Ca8Rh (Fm-3m)

The starting structure is a guess, made by putting other elements into another crystal's structure, and relaxing or resizing it with learned potentials.

We optimised the atoms and lattice with plane-wave r2SCAN in our DFT code, keeping the symmetry. For comparison we relaxed it with the hybrid HSE06 (our DFT code), PBEsol (our DFT code) and the machine-learned potential PET-OMat-S.

Computing times, on virtual CPUs of a shared AMD EPYC server
Method | k-points | One run
r2SCAN (our DFT code) | 5×5×5 | 28 s on 1 CPU
r2SCAN (VASP) | 5×5×5 | not given
PBEsol (our DFT code) | 5×5×5 | 14 s on 1 CPU
MS2 (GPAW) | 5×5×5 | not given
mBEEF (VASP) | 5×5×5 | not given
HISS (our DFT code) | 5×5×5 | 46 s on 6 CPUs
HSE06 (our DFT code) | 5×5×5 | 42 s on 6 CPUs
PET-OMat-S | n/a | 1.2 s on 1 CPU
One run is the wall time to compute the 9-atom cell from scratch, at fixed geometry with those k-points, plus any analysis of its bands, orbitals and charges, which differs between methods.

HSE06 tends to make a metal's bands too wide and its moments too large, so a GGA is often nearer to measurement. The density of states is a broadened average over interpolated bands, and can be 20% or more from the value at the Fermi level itself.

data_Ca8Rh
_symmetry_space_group_name_H-M 'Fm-3m'
_symmetry_Int_Tables_number 225
_cell_length_a 11.209
_cell_length_b 11.209
_cell_length_c 11.209
_cell_angle_alpha 90
_cell_angle_beta 90
_cell_angle_gamma 90
loop_
_atom_site_label
_atom_site_fract_x
_atom_site_fract_y
_atom_site_fract_z
Ca1 0.25 0.25 0.25
Ca2 0 0 0.2455
Rh1 0 0 0

At 0 K, PBEsol finds no imaginary vibration at the zone centre.

Property | r2SCAN | HSE06 | PBEsol | PET-OMat-S
Formation energy (eV/atom) | −0.142 | −0.153 | −0.125 | −0.132
Volume per atom (Å³) | 39.12 | 39.84 | 37.08 | 38.54
Bulk modulus (GPa) | 19 | 18 | 20 | 18
Density of states at E_F (states/eV per atom) | 0.74 | 0.61 | 0.78 | n/a
Shear modulus (GPa) | 8 | 8 | 9 | 9
Debye temperature from elasticity (K) | 202 | 200 | 204 | 202
Highest phonon at Γ (cm⁻¹) | n/a | 207 | 217 | 210

It has no band gap in r2SCAN. It has none in HISS or HSE06 either. With 7×7×7 k-points in place of 5×5×5, r2SCAN gives a density of states at E_F of 0.98 states/eV per atom.